Relaxed crystal structures

Rh2MnAl (P4/mmm), relaxed in r2SCAN:
{"group": "P4/mmm", "cell": {"a": 2.988, "c": 6.101}, "sites": [["Mn", "1a", 0, 0, 0], ["Rh", "2h", 0.5, 0.5, 0.2608], ["Al", "1b", 0, 0, 0.5]]}
